Relaxed surfaces of TiGeSi (C2/c)

Miller indices refer to the conventional cell with roughly a = 4.8 Å, b = 8.3 Å, c = 4.9 Å, beta = 119.4°. A slab's termination, or an adsorbate's site, needn't be the most stable one. Unless it was free, the lattice is the bulk crystal's, which may come from another functional.

A (11-1) slab (8 Ge, 8 Si and 8 Ti atoms), relaxed in LDA:
24
Lattice="4.802 0 0 1.2213 4.7605 0 0 0 29.3739" pbc="T T F"
Ge 3.707 3.115 7.57
Si 1.169 0.363 8.316
Ti 1.24 2.855 8.611
Ti 3.616 0.887 9.413
Si 3.634 3.423 9.972
Ge 1.271 1.504 10.756
Ge 1.238 4.065 11.083
Si 3.689 2.078 12.041
Ti 3.655 4.641 12.338
Ti 1.269 2.722 13.273
Si 4.843 0.496 13.622
Ge 3.699 3.324 14.516
Ge 2.451 1.111 14.858
Si 1.308 3.94 15.752
Ti 4.881 1.713 16.101
Ti 3.717 4.555 17.036
Si 2.462 2.357 17.333
Ge 0.11 0.371 18.291
Ge 4.88 2.932 18.618
Si 2.516 1.012 19.402
Ti 2.535 3.548 19.961
Ti 4.91 1.58 20.762
Si 4.981 4.073 21.058
Ge 2.443 1.321 21.804

A (010) slab (8 Ge, 8 Si and 8 Ti atoms), relaxed in LDA:
24
Lattice="4.8356 0 0 -2.4101 4.2744 0 0 0 30.5624" pbc="T T F"
Ge -1.808 3.206 7.44
Ti -0.603 1.069 8.114
Si 0.61 3.206 8.713
Si 1.815 1.069 9.173
Ti -1.808 3.206 10.147
Ge -0.603 1.069 10.784
Ge 0.61 3.206 11.475
Ti 1.815 1.069 12.135
Si -1.808 3.206 12.892
Si -0.603 1.069 13.53
Ti 0.61 3.206 14.249
Ge 1.815 1.069 14.906
Ge -1.808 3.206 15.657
Ti -0.603 1.069 16.313
Si 0.61 3.206 17.032
Si 1.815 1.069 17.67
Ti -1.808 3.206 18.428
Ge -0.603 1.069 19.088
Ge 0.61 3.206 19.778
Ti 1.815 1.069 20.416
Si -1.808 3.206 21.389
Si -0.603 1.069 21.85
Ti 0.61 3.206 22.448
Ge 1.815 1.069 23.122

A (130) slab (10 Ge, 10 Si and 10 Ti atoms), relaxed in LDA:
30
Lattice="4.9071 0 0 -1.3446 7.5588 0 0 0 24.5353" pbc="T T F"
Ge 1.027 6.285 7.28
Si 3.605 1.081 7.48
Ti -0.071 3.577 7.498
Ge 2.363 4.084 7.794
Si 1.141 1.345 7.926
Ti 3.528 6.462 8.014
Ge 3.584 2.589 9.642
Ti 2.41 0.045 9.707
Si -0.054 5.133 9.688
Ge -0.045 0.426 10.246
Ti 1.143 2.939 10.197
Si 2.37 5.434 10.174
Si 2.412 1.584 11.992
Ti 3.611 4.086 11.956
Ge -0.128 6.623 12.028
Si -0.037 1.937 12.543
Ge 1.158 4.457 12.507
Ti 2.327 6.993 12.58
Ti 1.232 0.582 14.338
Ge 2.42 3.095 14.289
Si 3.567 5.645 14.361
Ti -0.036 3.476 14.828
Si 1.084 5.947 14.847
Ge 3.698 0.932 14.894
Ti 2.409 4.618 16.522
Si 1.234 2.176 16.609
Ge 3.575 6.996 16.741
Ti 1.101 7.502 17.037
Si 3.677 2.44 17.055
Ge 0.003 4.794 17.255

A (13-1) slab (10 Ge, 10 Si and 10 Ti atoms), relaxed in LDA:
30
Lattice="4.9147 0 0 1.3349 7.5506 0 0 0 24.5706" pbc="T T F"
Ge 4.48 7.02 7.245
Ti 1.864 2.134 7.489
Si 5.63 4.591 7.465
Si 4.323 2.551 7.949
Ge 2.008 7.453 7.93
Ti 3.149 4.921 8.025
Si 3.085 0.993 9.586
Ge 1.873 3.571 9.732
Ti 5.635 6.11 9.696
Ti 0.628 1.416 10.214
Ge 4.341 3.962 10.273
Si 3.173 6.494 10.263
Ge 4.285 0.067 11.975
Ti 3.084 2.584 11.997
Si 1.905 5.105 11.981
Ge 1.823 0.456 12.595
Si 0.623 2.969 12.59
Ti 4.359 5.489 12.573
Si 4.27 1.579 14.308
Ge 3.102 4.111 14.297
Ti 1.9 6.657 14.357
Ge 5.57 4.503 14.839
Ti 1.807 1.964 14.875
Si 4.357 7.081 14.984
Ti 4.294 3.152 16.546
Ge 0.52 0.621 16.64
Si 3.12 5.522 16.622
Si 1.812 3.483 17.106
Ti 5.579 5.94 17.081
Ge 2.963 1.054 17.326
